Relaxed surfaces of TiO2 (Pbca)

Miller indices refer to the conventional cell with roughly a = 9.2 Å, b = 5.5 Å, c = 5.2 Å. A slab's termination, or an adsorbate's site, needn't be the most stable one. Unless it was free, the lattice is the bulk crystal's, which may come from another functional.

A (210) slab with NH3 added as an adsorbate (H3NO48Ti24), relaxed in r2SCAN+U with the first 24 atoms held:
76
Lattice="5.1538 0 0 0 14.2693 0 0 0 24.1896" pbc="T T F"
O 2.858 2.735 6.158
O 0.821 6.373 6.212
O 4.865 9.869 6.158
O 1.749 13.509 6.212
O 4.234 0.147 6.749
O 3.488 7.282 6.748
O 0.151 3.797 6.913
O 2.417 10.932 6.913
Ti 4.325 2.059 7.006
Ti 3.398 9.193 7.006
Ti 4.549 5.628 7.054
Ti 3.173 12.761 7.054
Ti 1.879 3.264 7.628
O 2.744 5.009 7.576
Ti 0.689 10.398 7.629
O 4.979 12.143 7.576
O 0.954 1.529 7.713
Ti 1.843 6.777 7.673
O 1.616 8.664 7.713
Ti 0.725 13.911 7.673
O 3.497 2.342 8.547
O 4.226 9.477 8.548
O 0.182 6.122 8.597
O 2.388 13.257 8.597
O 1.632 3.507 9.647
O 2.779 6.895 9.603
O 4.942 14.022 9.603
O 0.936 10.639 9.675
O 4.191 4.367 10.391
O 3.524 11.502 10.412
Ti 3.32 13.38 10.443
Ti 3.242 2.652 10.481
Ti 4.394 6.252 10.452
Ti 4.496 9.797 10.471
O 2.371 0.894 10.576
O 0.19 8.03 10.58
O 4.952 2.073 11.098
O 2.77 9.209 11.109
Ti 0.664 0.318 11.191
Ti 0.751 3.857 11.233
Ti 1.906 7.467 11.191
O 0.949 5.734 11.287
Ti 1.829 10.987 11.304
O 1.615 12.869 11.297
O 3.507 6.594 12.035
O 4.2 13.736 12.032
O 2.365 3.21 12.078
O 0.187 10.341 12.094
O 0.916 0.619 13.126
O 4.956 3.979 13.085
O 1.629 7.748 13.125
O 2.719 11.098 13.146
O 3.526 1.442 13.966
Ti 3.293 3.32 14.008
O 4.162 8.579 13.965
Ti 4.377 10.474 13.953
Ti 4.448 13.946 14.032
O 2.389 5.094 14.113
Ti 3.241 6.84 14.054
O 0.145 12.229 14.091
Ti 0.584 4.479 14.624
Ti 1.749 0.91 14.656
Ti 0.792 8.044 14.657
O 4.968 6.305 14.77
Ti 1.94 11.59 14.821
O 2.738 13.451 14.792
O 1.65 2.819 14.934
O 0.889 9.933 14.929
O 0.279 0.241 15.529
O 4.32 3.727 15.473
O 2.259 7.374 15.523
O 3.442 10.869 15.526
H 0.669 13.022 16.728
N 1.01 12.06 16.796
H 0.199 11.454 16.892
H 1.6 11.955 17.611
